Relaxed point defects in Mg2Cd2Te3Se (Cm)

Each is one defect in a periodic cell, named by the atoms that it adds and removes. Nearby atoms may have rearranged, and its site needn't be the most stable one. Unless it was free, the lattice is the bulk crystal's, which may come from another functional.

One Mg vacancy (Cd24Mg23Se12Te36, charge -2), relaxed in r2SCAN+rVV10:
95
Lattice="13.5253 0 7.6513 2.725 0 -15.3417 1.3625 13.4952 -7.6708" pbc="T T T"
Te 6.111 11.279 -18.635
Cd 6.938 9.018 -17.217
Se 9.588 8.999 -16.755
Mg 10.095 11.253 -15.482
Te 5.386 4.495 -14.918
Te 5.376 9.027 -14.893
Te 12.825 11.25 -14.921
Cd 6.064 11.416 -13.513
Cd 6.099 2.246 -13.397
Cd 6.098 6.77 -13.435
Cd 13.561 8.989 -13.428
Te 8.894 2.246 -12.953
Te 8.889 6.742 -12.952
Te 16.339 8.989 -12.977
Te 8.855 11.259 -12.954
Mg 9.421 0.001 -11.372
Mg 9.429 4.495 -11.385
Mg 16.856 6.73 -11.414
Mg 9.413 9.012 -11.401
Mg 16.832 11.219 -11.325
Te 4.749 2.221 -10.964
Te 12.199 4.49 -11.012
Te 4.746 6.745 -10.98
Te 12.17 9.009 -11.002
Te 4.743 11.253 -11.016
Cd 13.05 2.229 -9.573
Cd 13.053 6.755 -9.592
Cd 5.603 9.026 -9.577
Cd 13.194 11.229 -9.554
Cd 5.577 4.482 -9.546
Cd 5.535 0.003 -9.365
Se 8.218 0.001 -9.076
Se 15.669 2.242 -9.082
Se 8.226 4.498 -9.084
Se 15.672 6.704 -9.108
Se 8.235 9.002 -9.084
Se 15.727 11.172 -9.071
Mg 16.164 8.992 -7.89
Mg 8.735 2.244 -7.812
Mg 16.18 4.483 -7.839
Mg 8.741 6.751 -7.829
Mg 8.777 11.254 -7.822
Te 3.686 0.003 -7.322
Te 11.465 2.246 -7.251
Te 11.466 6.758 -7.265
Te 11.49 11.276 -7.279
Te 4.016 4.473 -7.222
Te 4.023 9.002 -7.246
Cd 4.709 2.084 -5.844
Cd 12.198 4.507 -5.756
Cd 4.737 6.728 -5.762
Cd 12.221 9.033 -5.787
Cd 12.205 0.001 -5.72
Cd 4.737 11.252 -5.726
Te 14.981 0.001 -5.261
Te 7.498 2.237 -5.284
Te 14.977 4.509 -5.308
Te 7.527 6.754 -5.281
Te 14.987 9.014 -5.286
Te 7.532 11.25 -5.282
Mg 15.463 11.345 -3.751
Mg 8.106 0 -3.715
Mg 15.47 2.281 -3.655
Mg 8.053 4.486 -3.729
Mg 15.493 6.767 -3.742
Mg 8.066 9.002 -3.714
Te 10.855 -0.001 -3.28
Te 3.384 2.243 -3.346
Te 10.81 4.485 -3.33
Te 3.384 6.752 -3.308
Te 10.836 9.004 -3.339
Cd 4.241 0.001 -1.91
Cd 11.832 2.264 -1.881
Cd 4.241 4.47 -1.908
Cd 11.692 6.739 -1.921
Cd 11.686 11.265 -1.901
Se 6.875 0.001 -1.419
Se 14.365 2.325 -1.401
Se 6.874 4.494 -1.413
Se 14.31 6.793 -1.436
Se 14.305 11.255 -1.411
Mg 7.415 2.242 -0.151
Mg 14.802 4.505 -0.218
Mg 7.379 6.747 -0.158
Mg 14.817 9.014 -0.167
Te 2.655 0.001 0.419
Te 10.127 2.218 0.394
Te 10.104 6.737 0.406
Cd 11.01 -0.001 1.924
Cd 10.861 4.462 1.883
Te 13.737 0.001 2.286
Te 13.626 4.482 2.385
Mg 14.103 2.151 3.919
Te 9.468 -0.001 4.306
Mg 13.438 0.001 7.535
